Relaxed surfaces of Cu3SbS4 (I-42m)

Miller indices refer to the conventional cell with roughly a = 5.4 Å, c = 10.8 Å. A slab's termination, or an adsorbate's site, needn't be the most stable one. Unless it was free, the lattice is the bulk crystal's, which may come from another functional.

A (110) slab (6 Cu, 8 S and 2 Sb atoms), relaxed in RPBE with the first 8 atoms held:
16
Lattice="6.7251 0 0 -2.2245 6.3465 0 0 0 20.2179" pbc="T T F"
S -1.042 5.508 8.982
Cu 3.363 0 9.085
Cu -1.112 3.173 9.085
S 3.433 2.335 9.188
Sb 0 0 11.03
S 0.002 2.509 11.03
Cu 2.25 3.173 11.03
S 2.134 5.515 11.03
Sb 2.377 3.083 6.99
S -0.022 2.441 7.17
S 2.19 5.56 7.17
Cu 6.38 0.244 7.637
Cu 3.06 0.247 12.517
Cu 5.28 3.377 12.517
S 3.369 2.38 12.874
S -1.057 5.519 13.047

A (110) slab (6 Cu, 8 S and 2 Sb atoms), relaxed in RPBE with the first 8 atoms held:
16
Lattice="6.7251 0 0 -2.2245 6.3465 0 0 0 20.2179" pbc="T T F"
Sb 2.377 3.083 5.74
S -0.022 2.441 5.92
S 2.19 5.56 5.92
Cu 6.38 0.244 6.387
S -1.042 5.508 7.732
Cu 3.363 0 7.835
Cu -1.112 3.173 7.835
S 3.433 2.335 7.938
Sb 0 0 9.801
S 0.092 2.54 9.766
S 2.134 5.42 9.766
Cu 2.364 3.093 9.941
Cu 3.1 0.184 11.255
Cu 5.353 3.36 11.255
S 3.505 2.284 11.711
S -1.046 5.511 11.803

A (110) slab with CO added as an adsorbate (1 C, 6 Cu, 1 O, 8 S and 2 Sb atoms), relaxed in RPBE with the first 8 atoms held:
18
Lattice="6.7251 0 0 -2.2245 6.3465 0 0 0 20.2179" pbc="T T F"
S -1.057 5.519 5.921
S 3.369 2.38 6.094
Cu 3.06 0.247 6.451
Cu 5.28 3.377 6.451
Sb 0 0 7.938
S 0.002 2.509 7.938
Cu 2.25 3.173 7.938
S 2.134 5.515 7.938
S 3.356 2.392 9.844
Cu 3.336 0.034 9.92
Cu 5.575 3.191 9.922
S -1.055 5.52 9.972
S -0.052 2.41 11.778
S 2.209 5.603 11.778
Cu 6.661 0.046 11.923
Sb 2.297 3.144 12.03
C -1.468 5.8 13.497
O -1.1 5.522 14.548

A (110) slab with CO added as an adsorbate (1 C, 6 Cu, 1 O, 8 S and 2 Sb atoms), relaxed in RPBE with the first 8 atoms held:
18
Lattice="6.7251 0 0 -2.2245 6.3465 0 0 0 20.2179" pbc="T T F"
Sb 2.377 3.083 5.74
S -0.022 2.441 5.92
S 2.19 5.56 5.92
Cu 6.38 0.244 6.387
S -1.042 5.508 7.732
Cu 3.363 0 7.835
Cu -1.112 3.173 7.835
S 3.433 2.335 7.938
S 0.053 2.522 9.777
S 2.123 5.441 9.778
Sb 4.492 6.344 9.783
Cu 2.326 3.088 9.886
Cu 3.092 0.288 11.23
S 3.545 2.387 11.635
Cu -1.056 3.154 11.81
S -1.036 5.55 11.751
C -0.133 2.711 13.392
O 0.3 2.427 14.415

A (110) slab (6 Cu, 8 S and 2 Sb atoms), relaxed in RPBE with the first 8 atoms held:
16
Lattice="6.7251 0 0 -2.2245 6.3465 0 0 0 20.2179" pbc="T T F"
S -1.057 5.519 5.921
S 3.369 2.38 6.094
Cu 3.06 0.247 6.451
Cu 5.28 3.377 6.451
Sb 0 0 7.938
S 0.002 2.509 7.938
Cu 2.25 3.173 7.938
S 2.134 5.515 7.938
S 3.356 2.389 9.84
Cu 3.375 0.024 9.964
Cu 5.594 3.154 9.964
S -1.014 5.488 9.981
Cu 6.409 0.224 11.319
S -0.041 2.421 11.849
S 2.203 5.585 11.849
Sb 2.35 3.103 12.047
